Relaxed crystal structures

Y4P3 (R-3m), relaxed in rev-vdW-DF2:
{"group": "R-3m", "cell": {"a": 3.974, "c": 37.708}, "sites": [["Y", "6c", 0, 0, 0.1257], ["Y", "6c", 0, 0, 0.3751], ["P", "3a", 0, 0, 0], ["P", "6c", 0, 0, 0.2467]]}

Sn4P3 (R-3m), relaxed in rev-vdW-DF2:
{"group": "R-3m", "cell": {"a": 4, "c": 35.687}, "sites": [["Sn", "6c", 0, 0, 0.1335], ["Sn", "6c", 0, 0, 0.2898], ["P", "3a", 0, 0, 0], ["P", "6c", 0, 0, 0.4287]]}
